Relaxed structures from a DFT study of gaseous Hf(NMe2)3(OMe); name: tris(dimethylamido)(methoxo)hafnium

They can include metastable forms and fragments. An ion may have rearranged or come apart. Learned potentials proposed many of the starting structures.

The neutral form of Hf(NMe2)3(OMe) (7 C, 21 H, 1 Hf, 3 N and 1 O atoms, singlet), relaxed in ωB97X-D3(BJ):
33
pbc="F F F"
Hf -0.122 0.205 0.155
C -1.798 -1.626 -1.844
N -1.513 -1.132 -0.515
C -2.416 -1.65 0.494
H -2.825 -1.366 -2.171
H -1.092 -1.193 -2.57
H -1.707 -2.729 -1.901
H -2.165 -1.237 1.49
H -2.357 -2.754 0.58
H -3.472 -1.386 0.29
C 0.048 1.911 -2.271
N 0.827 0.979 -1.48
C 2.175 0.801 -1.97
H 0.5 2.923 -2.296
H -0.97 2.022 -1.852
H -0.07 1.572 -3.319
H 2.724 0.094 -1.328
H 2.739 1.756 -1.985
H 2.189 0.399 -3.003
C 1.423 -2.259 1.46
N 1.265 -0.84 1.231
C 2.238 -0.033 1.94
H 0.654 -2.821 0.909
H 1.331 -2.518 2.534
H 2.414 -2.622 1.121
H 2.183 -0.174 3.038
H 2.07 1.043 1.743
H 3.277 -0.26 1.625
C -1.527 2.608 2.001
O -0.945 1.608 1.229
H -0.963 2.763 2.94
H -1.547 3.57 1.456
H -2.567 2.349 2.27

The cation of Hf(NMe2)3(OMe) (7 C, 21 H, 1 Hf, 3 N and 1 O atoms, charge +1, doublet), relaxed in ωB97X-D3(BJ):
33
pbc="F F F"
Hf -0.016 0.364 0.302
C -2.422 -1.773 0.14
N -1.253 -1.294 -0.555
C -0.903 -2.017 -1.751
H -2.311 -2.849 0.369
H -2.585 -1.209 1.068
H -3.309 -1.67 -0.512
H -0.081 -1.519 -2.281
H -1.78 -2.103 -2.419
H -0.601 -3.046 -1.48
C 2.069 1.342 -1.975
N 0.782 1.279 -1.303
C -0.193 2.214 -1.865
H 1.979 1.065 -3.041
H 2.789 0.658 -1.502
H 2.493 2.36 -1.928
H -1.156 2.159 -1.316
H -0.414 1.985 -2.923
H 0.153 3.26 -1.803
C 1.444 -0.926 2.82
N 1.252 -0.735 1.392
C 2.214 -1.451 0.564
H 0.689 -0.358 3.384
H 2.444 -0.58 3.137
H 1.353 -1.992 3.094
H 3.251 -1.117 0.747
H 2.004 -1.282 -0.512
H 2.166 -2.541 0.735
C -2.043 2.396 1.9
O -1.225 1.368 1.383
H -2.224 3.17 1.137
H -3.011 1.978 2.221
H -1.555 2.862 2.77
